Relaxed structures: FeRu on amorphous HfO2

The learned potential PET-MAD made the oxide and the electrode by melting and quenching. DFT then relaxed the atoms toward forces of 0.1 eV/Å.

A periodic stack of oxide and electrode (Fe48Hf42O84Ru48), relaxed in r2SCAN:
222
Lattice="10.5 0 0 0 10.5 0 0 0 25.5561" pbc="T T T"
Hf 6.396 3.785 0.132
Hf 1.359 1.218 0.405
O 8.056 5.184 0.354
Hf 0.082 8.433 0.638
Hf 8.053 0.934 0.776
O 9.9 1.586 1.238
O 6.288 2.063 1.259
O 9.152 9.648 1.282
O 1.346 9.943 1.344
O 2.421 5.162 1.37
O 10.204 4.7 1.514
O 1.732 7.597 1.592
O 7.078 7.238 1.746
O 4.117 9.6 1.809
O 6.876 10.093 1.936
O 6.137 4.676 2
O 9.753 7.149 2.062
O 1.701 2.089 2.26
O 8.213 3.265 2.542
Hf 8.211 5.397 2.474
Hf 1.057 5.945 2.603
Hf 10.228 2.99 2.68
Hf 8.197 8.626 2.824
Hf 2.414 9.065 2.936
O 4.391 1.558 3.126
Hf 6.018 3.071 3.226
Hf 5.467 10.378 3.298
O 1.494 4.055 3.74
Hf 2.711 2.315 3.947
O 9.761 4.985 4.022
O 8.063 6.826 4.003
O 1.752 0.122 4.125
O 1.554 7.449 4.087
O 4.117 9.148 4.234
O 9.217 9.767 4.202
O 6.702 1.485 4.393
O 6.683 9.009 4.358
O 4.332 3.6 4.477
O 9.969 2.309 4.557
O 7.123 4.234 4.702
Hf 0.254 0.635 5.432
Hf 0.528 4.09 5.616
Hf 8.327 5.779 5.647
O 5.386 6.312 5.561
O 1.691 2.175 5.801
Hf 5.072 8.252 5.81
Hf 7.636 2.563 5.918
Hf 8.059 9.471 5.899
O 2.43 4.893 6.054
Hf 1.187 7.646 6.103
Hf 4.489 4.694 6.187
O 10.372 6.11 6.215
O 8.761 0.865 6.309
O 3.138 8.027 6.271
O 0.014 9.249 6.291
O 9.066 3.928 6.498
O 7.977 7.573 6.555
O 6.15 9.771 6.653
O 6.026 3.325 6.944
Ru 1.139 1.995 7.994
Ru 1.994 4.446 8.073
Ru 3.212 7.151 8.078
Ru 8.649 1.051 8.376
Ru 0.177 6.391 8.43
Fe 8.214 7.945 8.426
Ru 10.291 9.363 8.404
Fe 6.193 2.126 8.486
Fe 6.595 9.854 8.48
Fe 6.379 4.438 8.567
Ru 9.866 3.809 8.658
Fe 5.721 7.07 8.792
Ru 4.245 5.2 9.012
Ru 3.717 2.766 9.184
Ru 8.097 5.8 9.377
Ru 4.242 9.177 9.389
Ru 1.74 8.402 9.527
Ru 2.324 0.627 9.607
Fe 4.868 0.785 9.66
Fe 7.964 2.945 9.742
Fe 8.506 9.695 9.929
Fe 2.015 5.844 10.055
Fe 9.816 7.758 10.212
Fe 7.004 0.839 10.264
Ru 10.045 1.719 10.382
Ru 1.411 3.381 10.375
Ru 6.66 8.364 10.445
Ru 5.81 3.121 10.809
Ru 3.834 7.171 10.785
Ru 10.218 5.452 10.881
Ru 5.948 5.71 10.906
Ru 0.24 9.903 10.931
Fe 3.611 4.284 11.2
Fe 3.669 1.885 11.451
Fe 2.728 9.65 11.465
Ru 8.098 4.336 11.739
Fe 8.124 6.747 11.706
Fe 5.067 9.835 11.702
Fe 1.464 1.243 11.9
Fe 8.081 1.933 11.948
Ru 1.365 7.532 11.897
Fe 7.461 10.074 12.227
Fe 1.747 5.194 12.434
Fe 5.768 1.345 12.488
Ru 10.332 3.204 12.507
Ru 9.3 8.617 12.487
Fe 4.337 6.015 12.819
Ru 6.198 7.933 12.873
Fe 9.65 0.606 12.97
Fe 2.447 3.152 12.963
Fe 4.765 3.488 13.082
Fe 6.565 5.439 13.218
Fe 10.092 6.276 13.286
Ru 3.691 8.355 13.289
Ru 1.276 9.61 13.537
Ru 3.549 0.525 13.565
Fe 7.027 3.164 13.654
Fe 7.491 0.961 13.996
Fe 5.649 9.907 14.187
Ru 1.211 1.602 14.276
Ru 1.682 6.868 14.397
Ru 8.687 4.674 14.464
Ru 0.704 4.361 14.627
Ru 3.291 4.88 14.639
Ru 7.89 7.048 14.596
Fe 8.127 9.469 14.611
Fe 10.026 8.254 14.693
Fe 5.435 1.842 14.821
Ru 9.313 2.214 14.856
Ru 5.226 6.75 15.023
Fe 3.315 2.562 15.065
Fe 5.656 4.374 15.089
Fe 10.177 10.465 15.491
Fe 3.498 8.485 15.642
Fe 10.112 6.294 15.782
Fe 2.135 10.452 15.79
Fe 4.475 0.131 16.134
Ru 7.28 3.086 16.109
Fe 6.977 0.369 16.163
Fe 7.147 5.615 16.348
Ru 6.422 8.558 16.301
Ru 1.156 8.341 16.496
Fe 0.62 1.944 16.589
Fe 1.879 3.911 16.622
Ru 2.919 6.38 16.657
Ru 8.978 8.813 16.8
Ru 9.762 3.862 16.857
Ru 4.263 4.046 16.888
Ru 8.869 1.226 17.264
Ru 2.926 1.711 17.381
Ru 5.538 1.942 17.412
Fe 0.892 5.78 17.426
Fe 4.735 7.431 17.545
Fe 3.067 9.487 17.713
Fe 0.607 10.485 17.655
O 7.469 5.561 18.173
Ru 5.425 10.001 18.192
O 9.749 3.737 18.97
Hf 7.283 7.346 19.145
Hf 0.655 8.09 19.121
O 0.698 6.089 19.209
O 5.943 3.208 19.312
O 9.105 8.309 19.319
O 8.059 1.367 19.43
O 3.086 2.741 19.351
O 5.223 7.013 19.371
Hf 7.902 4.028 19.472
O 2.514 8.948 19.6
O 0.312 10.233 19.619
Hf 1.139 3.995 19.699
Hf 2.267 0.682 19.857
O 6.731 9.319 19.851
O 4.391 0.129 20.139
Hf 6.078 1.272 20.213
Hf 4.373 8.547 20.361
Hf 8.852 10.258 20.408
Hf 4.384 3.996 20.45
O 1.076 2.152 20.622
O 2.747 5.058 20.636
O 7.69 5.823 20.622
O 7.714 3.37 21.465
O 0.425 4.59 21.471
O 4.78 2.412 21.568
O 7.065 0.57 21.848
O 5.153 5.454 21.825
O 0.582 7.563 21.825
O 2.176 0.174 21.873
O 9.589 0.93 21.923
O 3.106 7.597 21.881
O 8.643 8.967 22.106
Hf 1.71 5.842 22.227
O 5.261 8.743 22.157
Hf 7.031 5.065 22.467
Hf 0.89 1.831 22.6
Hf 1.812 9.037 22.957
Hf 8.151 1.978 23.075
O 7.099 7.242 23.056
Hf 9.391 7.377 23.081
Hf 6.876 9.452 23.148
O 2.579 2.952 23.188
Hf 4.695 7.065 23.286
O 9.897 2.928 23.387
O 8.794 5.421 23.441
Hf 4.409 2.205 23.649
O 6.333 3.171 23.574
O 3.204 5.807 23.728
O 5.345 0.399 23.924
O 0.941 0.37 24.104
O 0.791 5.419 24.155
O 0.518 8.207 24.219
O 3.275 8.66 24.268
O 7.934 0.294 24.415
O 5.862 5.627 24.487
O 5.791 8.459 24.824
Hf 9.788 4.268 24.93
O 8.812 7.859 24.952
O 8.187 2.767 25.143
Hf 2.541 4.48 25.131
O 3.29 1.078 25.248
O 4.357 3.518 25.223
O 1.033 3.146 25.374
Hf 7.115 6.965 25.383
Hf 4.337 9.883 25.384

A periodic stack of oxide and electrode (Fe48Hf42O84Ru48), relaxed in r2SCAN:
222
Lattice="10.5 0 0 0 10.5 0 0 0 25.9454" pbc="T T T"
O 6.801 0.956 0.033
O 9.504 10.226 0.157
O 3.771 3.489 0.265
O 1.545 5.774 0.269
Hf 2.715 1.693 0.457
O 8.225 3.386 0.581
Hf 5.38 10.172 0.588
Hf 6.245 2.803 0.724
Hf 5.716 6.804 0.722
O 1.25 8.31 0.826
O 4.167 8.497 0.84
O 6.959 8.678 0.967
O 9.73 5.401 1.135
O 3.819 6.098 1.104
O 4.651 1.447 1.559
Hf 10.377 3.484 1.654
O 7.368 6.076 1.722
O 1.991 0.29 1.826
Hf 0.002 9.895 1.921
Hf 0.601 6.703 1.951
O 9.998 1.528 2.067
O 2.078 2.806 2.15
Hf 3.445 4.477 2.215
O 5.42 4.105 2.306
O 9.613 7.993 2.365
O 6.989 2.28 2.74
O 5.615 9.883 2.664
O 1.001 4.856 2.901
O 5.547 7.294 2.942
Hf 7.593 8.277 2.92
Hf 3.909 8.551 3.019
O 8.515 10.131 2.965
O 2.177 7.462 3.211
Hf 7.181 4.643 3.255
O 9.013 3.723 3.402
Hf 5.349 1.194 3.553
Hf 1.983 1.282 3.726
Hf 8.738 1.472 3.768
O 0.559 10.252 3.908
O 3.615 5.398 3.979
O 3.603 10.364 4.047
O 3.832 2.477 4.207
O 7.8 6.405 4.264
O 0.393 2.326 4.425
Hf 0.226 4.274 4.8
O 6.857 8.695 4.777
O 6.843 1.022 4.857
O 5.975 4.652 4.911
O 0.215 6.372 5.007
O 4.112 8.014 5.022
Hf 2.333 6.622 5.208
Hf 5.763 6.743 5.197
O 1.701 8.566 5.642
O 9.097 0.678 5.663
Hf 4.052 3.994 5.654
O 2.01 4.473 5.687
O 2.076 0.756 5.904
O 9.141 4.483 6.034
Hf 0.262 10.036 5.978
Hf 7.424 9.999 6.138
Hf 8.951 6.553 6.183
Hf 3.485 9.743 6.171
O 9.201 8.661 6.253
O 4.119 5.916 6.435
O 5.418 10.141 6.578
O 6.973 6.932 6.718
O 4.33 2.812 7.221
Ru 1.843 8.283 7.723
Fe 1.837 0.755 7.844
Ru 9.366 3.853 7.92
Ru 9.604 8.024 8.407
Fe 5.357 9.939 8.446
Ru 0.771 5.972 8.493
Fe 4.028 1.557 8.583
Ru 3.423 5.981 8.554
Ru 6.981 7.861 8.621
Ru 0.023 1.948 8.816
Ru 4.867 3.877 8.971
Ru 7.294 3.854 9.083
Fe 3.2 9.794 9.095
Ru 2.072 3.513 9.211
Fe 8.759 5.839 9.246
Fe 4.525 7.878 9.192
Ru 0.602 9.806 9.294
Ru 6.324 1.317 9.535
Fe 6.324 5.933 9.637
Ru 8.516 10.273 9.795
Fe 2.095 7.734 9.961
Fe 2.256 1.253 10.1
Ru 10.317 4.243 10.275
Fe 6.287 9.284 10.426
Fe 8.407 2.261 10.48
Fe 0.022 6.877 10.549
Fe 1.986 5.506 10.626
Ru 8.294 7.701 10.739
Fe 3.858 2.727 10.768
Ru 4.36 5.404 11.043
Ru 4.398 0.296 11.07
Ru 0.031 1.127 11.168
Fe 4.006 8.172 11.307
Fe 2.153 9.706 11.251
Fe 6.087 3.085 11.391
Ru 7.862 4.715 11.465
Ru 10.153 9.168 11.601
Ru 7.033 0.697 11.844
Ru 1.638 3.215 11.823
Ru 6.202 6.983 11.873
Fe 9.602 3.046 12.297
Ru 1.741 7.526 12.447
Fe 2.668 1.182 12.63
Ru 0.124 5.366 12.623
Ru 5.586 9.243 12.85
Fe 4.111 3.543 12.851
Fe 2.603 5.212 12.876
Fe 9.164 0.684 13.069
Ru 8.064 8.977 13.059
Fe 5.907 4.989 13.268
Fe 3.213 9.398 13.317
Fe 0.974 10.206 13.293
Ru 7.317 2.802 13.467
Ru 4.108 6.958 13.467
Ru 4.856 1.302 13.604
Ru 8.251 6.031 13.579
Fe 0.639 1.87 13.676
Ru 10.106 7.74 13.843
Fe 9.43 3.914 14.308
Fe 1.28 4.05 14.371
Fe 6.449 7.341 14.407
Ru 7.095 0.378 14.497
Fe 3.033 2.552 14.678
Fe 1.731 6.363 14.661
Fe 5.315 3.367 15.025
Ru 1.615 8.709 15.048
Fe 9.775 10.066 15.028
Fe 9.07 1.794 15.086
Fe 3.416 4.843 15.143
Fe 2.675 0.378 15.159
Ru 4.845 9.494 15.247
Fe 7.41 4.433 15.272
Fe 10.177 5.749 15.331
Fe 7.852 8.729 15.514
Fe 5.453 5.746 15.563
Fe 3.624 7.375 15.763
Fe 4.928 1.236 16.075
Ru 0.875 2.159 16.081
Fe 9.887 8.023 16.281
Ru 7.116 2.209 16.482
Ru 7.946 6.476 16.483
Ru 1.433 4.642 16.74
Ru 9.368 3.728 16.787
Ru 5.822 7.825 16.844
Fe 6.826 10.276 16.828
Ru 3.72 3.233 16.902
Ru 0.898 10.18 16.897
Ru 9.063 0.575 17.148
Ru 1.656 7.276 17.15
Fe 3.117 9.192 17.062
Ru 6.197 4.339 17.292
Fe 2.883 1.081 17.431
Ru 3.83 5.696 17.365
Fe 10.112 5.995 17.589
Fe 8.164 8.74 17.834
Ru 4.864 10.153 18.022
Hf 0.636 2.432 18.996
O 2.15 1.165 19.214
O 6.759 4.455 19.211
O 9.985 6.796 19.234
Hf 7.957 6.145 19.506
O 7.385 8.085 19.483
O 1.464 3.939 20.01
O 5.12 10.093 19.985
O 9.749 1.927 20.248
Hf 3.596 0.826 20.604
O 4.322 2.845 20.609
Hf 0.712 5.824 20.57
Hf 6.011 3.986 20.999
O 9.216 5.301 20.956
Hf 6.657 9.167 21.045
O 8.8 9.777 21.045
O 2.726 5.966 21.108
O 6.663 5.936 21.21
O 2.686 9.623 21.545
O 7.574 3.009 21.714
O 0.77 7.572 21.723
Hf 8.762 1.175 21.778
Hf 2.754 3.783 21.751
O 6.786 0.532 21.861
O 2.242 1.81 21.924
O 5.035 7.975 22.007
Hf 2.947 7.694 22.226
O 0.739 4.599 22.396
O 4.696 4.638 22.477
Hf 9.852 8.749 22.468
O 4.416 0.731 22.623
O 7.678 8.155 22.62
Hf 8.995 4.288 22.651
O 0.187 0.033 22.987
Hf 6.322 6.759 23.141
O 9.589 2.467 23.268
Hf 2.606 0.214 23.377
O 7.345 5.004 23.601
Hf 6.042 0.832 23.792
O 2.76 3.623 23.842
O 8.273 0.299 23.863
O 2.269 6.372 23.857
O 2.762 8.787 24.026
O 9.647 8.194 24.318
O 9.707 5.115 24.393
O 5.789 2.74 24.477
Hf 4.606 4.367 24.496
Hf 1.176 4.762 24.469
O 4.778 6.537 24.63
O 6.029 9.459 24.585
Hf 10.085 1.138 24.713
O 1.524 0.793 25.012
O 7.275 7.063 25.104
Hf 8.051 9.067 25.098
O 4.024 0.605 25.169
Hf 2.701 7.417 25.603
O 0.581 2.994 25.736
Hf 8.188 5.276 25.731
O 6.102 4.81 25.923

A periodic stack of oxide and electrode (Fe48Hf42O84Ru48), relaxed in r2SCAN:
222
Lattice="10.5 0 0 0 10.5 0 0 0 25.521" pbc="T T T"
O 4.451 9.597 -0.001
Hf 0.728 4.181 0.126
Hf 0.963 0.656 0.445
O 0.462 9.228 0.359
O 9.219 0.706 0.596
Hf 7.605 3.978 0.604
Hf 4.614 5.831 0.564
O 7.056 9.203 0.617
O 2.732 7.592 0.675
O 6.799 5.75 0.942
O 5.282 1.516 1.068
Hf 3.655 3.018 1.101
O 9.067 7.782 1.26
Hf 0.683 7.501 1.401
O 5.155 7.474 1.62
O 9.656 3.709 1.662
O 1.764 3.595 1.85
Hf 3.879 9.051 1.939
O 2.249 10.215 1.918
Hf 7.161 7.511 1.957
O 7.308 2.882 2.243
O 4.24 4.81 2.215
O 0.563 1.36 2.333
Hf 9.045 1.658 2.453
O 0.51 6.054 2.833
O 7.531 0.406 2.905
Hf 5.857 1.615 3.054
O 3.985 2.494 3.087
O 4.877 10.299 3.101
O 0.46 8.605 3.269
Hf 0.629 4.041 3.547
O 7.517 6.031 3.66
O 6.65 8.454 3.693
Hf 1.154 10.45 3.73
O 3.303 8.29 3.78
O 9.652 0.401 4.147
O 9.298 2.893 4.13
Hf 4.193 4.252 4.162
O 2.37 5.041 4.448
O 6.085 3.37 4.538
Hf 10.24 7.085 4.531
O 2.851 0.404 4.742
Hf 7.851 9.918 4.746
Hf 7.971 4.35 4.758
O 9.889 5.127 4.929
O 4.892 6.061 4.92
O 6.162 0.81 5.026
O 1.148 2.575 4.998
Hf 4.548 9.882 5.119
Hf 2.968 6.954 5.186
O 8.666 8.07 5.202
Hf 6.656 7.099 5.314
O 1.148 7.363 5.779
Hf 9.773 1.79 5.949
O 3.911 3.19 6.006
O 0.787 0.231 6.079
O 6.373 8.997 6.099
O 7.913 2.862 6.324
O 7.45 5.529 6.34
O 3.878 8.357 6.279
O 8.543 0.26 6.445
Hf 2.381 1.643 6.407
Hf 5.811 2.288 6.476
O 4.33 0.764 6.717
Fe 0.665 10.258 7.856
Ru 3.662 3.868 7.995
Ru 6.765 9.101 8.142
Ru 8.95 5.38 8.225
Ru 3.836 7.887 8.191
Ru 6.258 5.288 8.263
Ru 8.819 0.297 8.504
Ru 0.302 2.311 8.529
Ru 7.975 2.961 8.481
Fe 4.266 1.102 8.602
Fe 6.596 1.07 9.005
Ru 2.448 9.866 8.963
Ru 1.519 7.414 9.08
Fe 5.6 3.127 9.184
Fe 7.901 7.165 9.173
Ru 1.295 4.657 9.371
Fe 5.653 7.452 9.478
Ru 9.905 8.739 9.55
Ru 3.863 5.644 9.667
Fe 5.043 9.735 9.663
Ru 2.646 2.39 9.756
Fe 0.423 0.524 10.114
Fe 9.311 4.03 10.095
Fe 10.092 6.25 10.168
Fe 8.821 1.647 10.471
Ru 7.312 9.857 10.565
Fe 5.289 1.455 10.801
Ru 6.353 5.614 10.786
Ru 3.621 8.235 10.866
Fe 3.204 0.276 10.961
Fe 7.232 3.226 11.009
Fe 1.324 9.027 11.093
Ru 0.543 2.776 11.195
Fe 4.754 3.68 11.204
Fe 1.803 6.466 11.157
Fe 2.584 4.34 11.386
Ru 8.267 7.612 11.457
Fe 5.886 7.855 11.74
Fe 8.416 5.195 11.806
Ru 9.506 9.939 11.938
Fe 0.234 4.998 12.112
Fe 5.136 9.994 12.056
Fe 3.026 2.2 12.215
Fe 10.479 7.442 12.186
Ru 4.23 6.017 12.344
Fe 1.118 0.81 12.376
Ru 7.591 1.183 12.467
Fe 9.127 3.337 12.89
Fe 2.385 7.787 13.002
Fe 7.2 9.251 12.989
Ru 5.238 1.957 13.177
Ru 6.32 4.308 13.165
Ru 3.086 10.331 13.307
Fe 2.055 5.454 13.444
Fe 7.12 6.644 13.373
Fe 0.733 9.35 13.502
Fe 3.869 3.981 13.566
Ru 1.157 2.942 13.761
Ru 4.566 8.185 13.836
Fe 9.704 1.288 13.869
Fe 9.366 5.607 13.888
Fe 9.017 8.13 13.923
Ru 0.636 7.123 14.492
Ru 5.483 10.428 14.627
Ru 7.436 2.422 14.663
Fe 5.199 5.985 14.747
Fe 1.255 0.649 14.862
Ru 3.367 1.832 14.991
Ru 8.112 10.22 15.023
Fe 9.644 3.425 15.168
Fe 2.877 6.635 15.334
Fe 5.314 3.71 15.429
Ru 7.524 4.971 15.37
Ru 6.999 7.907 15.358
Fe 2.468 8.995 15.364
Fe 2.887 4.264 15.544
Fe 10.459 9.313 15.634
Ru 0.679 5.098 15.928
Fe 9.23 6.779 16.064
Ru 9.807 1.103 16.396
Ru 1.343 2.606 16.428
Ru 4.551 7.943 16.382
Ru 5.991 1.672 16.668
Ru 3.974 0 16.756
Fe 6.399 9.902 16.79
Fe 8.264 2.804 16.878
Fe 4.388 5.397 16.858
Ru 1.087 7.638 16.909
Ru 8.558 8.881 17.231
Ru 1.544 10.375 17.159
Ru 3.896 2.872 17.255
Ru 7.055 6.54 17.445
Ru 6.356 4.132 17.645
Ru 9.072 4.845 17.609
Fe 7.869 0.796 17.813
Ru 5.944 8.409 18.443
Hf 1.559 5.055 18.681
O 3.467 5.47 18.653
O 0.898 6.94 18.856
O 1.292 0.224 19.144
O 9.104 8.565 19.234
O 3.865 2.548 19.312
O 7.73 1.264 19.617
O 0.98 3.3 19.613
Hf 0.661 8.829 19.619
O 6.211 3.772 19.704
Hf 5.149 5.771 19.668
O 9.226 4.724 19.757
Hf 5.655 1.71 19.946
Hf 2.177 1.746 19.991
O 4.789 7.768 20.004
Hf 8.827 6.759 20.319
Hf 8.089 9.876 20.43
O 5.904 10.183 20.386
O 6.975 5.924 20.805
O 2.169 9.001 20.975
O 1.842 5.186 21.07
Hf 4.176 9.317 21.11
O 3.714 0.88 21.237
Hf 7.645 3.957 21.213
O 10.454 7.584 21.209
O 9.984 10.073 21.174
O 7.596 8.169 21.441
Hf 0.315 3.928 21.543
O 4.493 5.753 21.652
O 6.371 2.354 21.751
O 1.493 2.165 21.908
O 9.23 5.382 22.019
O 9.126 2.731 22.165
Hf 6.2 6.829 22.576
Hf 0.635 9.043 22.611
O 4.908 8.576 22.774
O 6.702 4.66 22.909
Hf 2.816 5.419 22.856
O 3.706 3.425 23.068
Hf 2.952 1.48 23.227
O 2.04 7.307 23.248
O 0.923 4.588 23.413
Hf 5.635 3.106 23.543
O 2.444 9.959 23.479
O 4.926 1.149 23.738
O 9.836 8.091 23.802
O 7.772 0.004 23.947
O 10.391 0.11 23.856
Hf 9.09 1.69 23.916
Hf 9.387 6.114 23.873
O 7.563 6.9 23.996
O 4.527 6.517 24.137
Hf 3.432 8.317 24.297
O 7.255 2.344 24.781
O 9.025 4.344 24.773
O 0.238 2.366 24.91
Hf 6.082 0.29 25.196
Hf 8.941 9.287 25.216
O 2.669 1.707 25.3
O 2.845 4.691 25.379
O 5.347 3.919 25.475
O 0.258 6.144 25.507

A periodic stack of oxide and electrode (Fe48Hf42O84Ru48), relaxed in r2SCAN:
222
Lattice="10.5 0 0 0 10.5 0 0 0 25.5023" pbc="T T T"
Hf 5.39 1.573 0.095
Hf 8.021 4.321 0.101
Hf 2.917 9.149 0.131
Hf 7.883 9.403 0.139
O 9.444 8.039 0.532
Hf 5.224 6.733 0.572
O 1.605 0.174 0.73
O 4.131 0.177 1.052
O 1.417 5.371 1.204
O 6.873 5.712 1.209
O 6.414 8.465 1.161
O 6.812 0.639 1.282
O 4.922 2.915 1.435
O 1.347 7.953 1.431
O 9.473 5.055 1.521
O 3.864 5.523 1.609
O 3.873 8.035 1.639
O 2.383 2.992 1.734
O 10.278 2.162 1.768
O 9.094 10.164 1.812
O 7.682 3.284 1.96
Hf 2.412 0.881 2.502
Hf 0.436 3.951 2.504
Hf 10.155 8.581 2.539
Hf 8.349 1.44 2.552
Hf 5.567 9.779 2.56
Hf 2.507 6.774 2.688
Hf 4.143 3.911 2.908
Hf 7.817 5.267 3.049
O 8.71 7.156 3.185
O 1.08 10.019 3.186
O 5.646 5.078 3.605
O 3.882 10.47 3.593
O 7.001 0.344 3.725
O 2.225 4.751 3.686
O 0.764 7.018 3.835
O 9.377 4.084 3.959
O 5.54 8.476 3.985
O 1.588 1.934 4.053
O 9.272 1.394 4.457
O 3.274 7.183 4.539
O 4.222 2.833 4.569
O 9.533 9.288 4.581
Hf 0.602 0.159 5.122
O 7.471 5.933 5.069
Hf 8.857 7.408 5.236
Hf 4.166 9.166 5.328
Hf 5.402 5.812 5.519
Hf 7.828 0.058 5.576
Hf 2.334 3.111 5.59
Hf 1.632 6.186 5.59
O 2.223 9.721 5.738
Hf 9.49 3.051 5.85
O 0.689 4.368 5.806
O 5.642 0.062 6.044
O 7.477 2.075 6.081
O 3.336 4.999 6.119
O 7.557 8.62 6.076
O 0.561 1.904 6.312
Hf 5.341 2.139 6.286
O 5.861 4.125 6.364
O 10.376 6.859 6.385
O 4.999 7.605 6.47
O 3.319 1.692 6.579
Ru 6.662 7.93 7.767
Ru 10.117 0.508 7.894
Ru 2.137 0.643 7.962
Ru 7.945 2.127 8.177
Ru 3.46 5.133 8.299
Ru 10.093 6.099 8.288
Ru 4.058 8.014 8.305
Ru 6.088 4.135 8.438
Ru 5.469 10.218 8.359
Fe 8.459 4.351 8.797
Ru 4.824 2.026 8.946
Ru 1.828 7.265 8.856
Ru 8.902 9.069 8.883
Ru 2.49 2.929 9.146
Ru 10.324 2.853 9.208
Ru 7.895 6.595 9.312
Fe 0.757 9.421 9.295
Fe 5.405 6.286 9.383
Fe 1.321 4.963 9.45
Ru 3.226 10.031 9.776
Ru 7.583 0.473 9.911
Fe 6.681 8.752 10.005
Fe 1.284 1.011 10.234
Fe 3.321 6.218 10.438
Fe 4.607 4.191 10.451
Ru 10.09 7.487 10.53
Fe 8.314 2.884 10.643
Fe 6.888 4.759 10.686
Fe 4.557 8.171 10.714
Fe 5.344 0.153 10.767
Fe 6.215 2.433 10.774
Ru 9.654 4.94 10.859
Fe 9.7 1.033 11.018
Fe 3.322 1.819 11.042
Fe 2.252 8.146 11.082
Fe 1.374 3.395 11.251
Fe 8.643 9.428 11.416
Fe 1.227 5.917 11.591
Ru 7.614 7.011 11.748
Fe 5.296 6.029 11.78
Ru 0.557 9.67 11.769
Fe 7.247 0.705 12.271
Fe 3.129 5.076 12.283
Ru 6.005 8.984 12.434
Ru 3.435 10.098 12.437
Fe 5.016 1.728 12.545
Fe 1.511 1.369 12.648
Fe 5.825 3.888 12.633
Ru 9.738 2.771 12.657
Fe 9.832 6.502 12.814
Fe 3.246 3.056 12.919
Ru 8.061 4.711 12.98
Ru 3.852 7.584 12.991
Fe 1.363 7.683 13.211
Ru 9.56 0.356 13.456
Ru 0.96 4.354 13.507
Ru 8.126 8.501 13.709
Fe 6.311 6.648 13.908
Ru 7.391 2.319 13.983
Fe 5.515 0.322 14.085
Fe 4.595 5.04 14.09
Fe 1.433 9.941 14.113
Fe 3.215 1.161 14.361
Fe 2.617 6.116 14.354
Fe 10.215 8.313 14.571
Fe 4.944 2.758 14.837
Fe 3.779 9.331 14.826
Fe 0.454 6.182 14.906
Fe 8.471 6.329 14.915
Fe 5.983 8.59 14.946
Ru 0.99 2.112 14.998
Fe 2.76 3.882 15.087
Ru 9.369 3.965 15.124
Ru 6.851 4.54 15.255
Ru 7.554 10.48 15.362
Fe 1.834 7.993 15.548
Fe 4.336 7.088 15.551
Fe 9.148 1.698 15.824
Ru 10.21 10.078 16.066
Fe 8.159 8.326 16.201
Ru 2.241 0.1 16.336
Ru 4.797 0.469 16.344
Ru 6.834 2.237 16.444
Fe 6.505 6.741 16.388
Ru 4.633 4.64 16.505
Ru 2.392 5.911 16.741
Ru 0.716 4.157 16.755
Ru 10.114 7.269 16.783
Ru 3.041 2.473 16.898
Ru 8.481 5.349 17.167
Ru 3.522 8.657 17.242
Fe 0.514 1.7 17.334
Ru 6.239 9.194 17.288
Ru 8.331 0.445 17.691
Ru 9.072 3.056 17.794
Fe 4.634 6.545 17.843
Hf 0.6 9.491 18.552
O 0.051 7.572 18.784
O 3.567 2.795 19.132
O 0.919 1.159 19.165
O 2.557 9.27 19.225
O 6.556 8.581 19.257
O 8.586 5.454 19.437
O 4.717 0.081 19.64
O 7.317 0.752 19.619
O 6.491 3.429 19.636
Hf 2.869 0.946 19.719
O 9.395 2.738 19.787
Hf 3.485 4.764 19.784
O 4.825 6.444 19.766
Hf 6.928 6.627 19.811
O 9.582 10.037 19.776
Hf 4.461 8.578 19.945
O 1.669 5.384 20.135
Hf 5.735 1.737 20.394
Hf 10.465 6.406 20.373
Hf 7.764 9.598 20.735
Hf 8.052 3.844 20.822
Hf 10.261 1.33 20.976
O 8.472 7.56 21.018
O 1.669 0.27 21.358
O 3.841 1.647 21.461
O 6.031 8.176 21.534
O 6.873 5.483 21.569
O 0.633 7.777 21.648
O 4.164 4.515 21.659
O 3.564 8.688 21.825
O 6.358 0.212 21.921
O 9.58 5.186 21.883
O 1.107 2.726 21.998
O 8.93 0.149 22.088
O 6.527 2.768 22.1
O 9.044 2.657 22.32
Hf 1.721 9.078 22.578
Hf 8.039 6.585 22.926
Hf 2.55 1.571 23.023
Hf 5.275 9.175 23.115
Hf 7.648 1.303 23.216
Hf 5.356 4.188 23.159
Hf 0.088 3.986 23.263
O 0.898 0.332 23.663
O 3.421 10.257 23.824
O 7.427 8.253 23.895
O 4.124 2.667 24.138
O 6.896 5.311 24.06
O 1.46 5.216 24.199
O 9.369 5.832 24.337
O 6.261 0.064 24.377
O 1.581 8.091 24.399
O 1.59 2.679 24.581
O 4.552 8.051 24.642
O 6.858 2.756 24.708
O 4.371 5.241 24.693
O 8.848 0.554 24.776
O 9.605 3.191 24.822
Hf 0.153 1.308 25.306
Hf 0.398 6.685 25.421
Hf 2.781 4.208 25.451
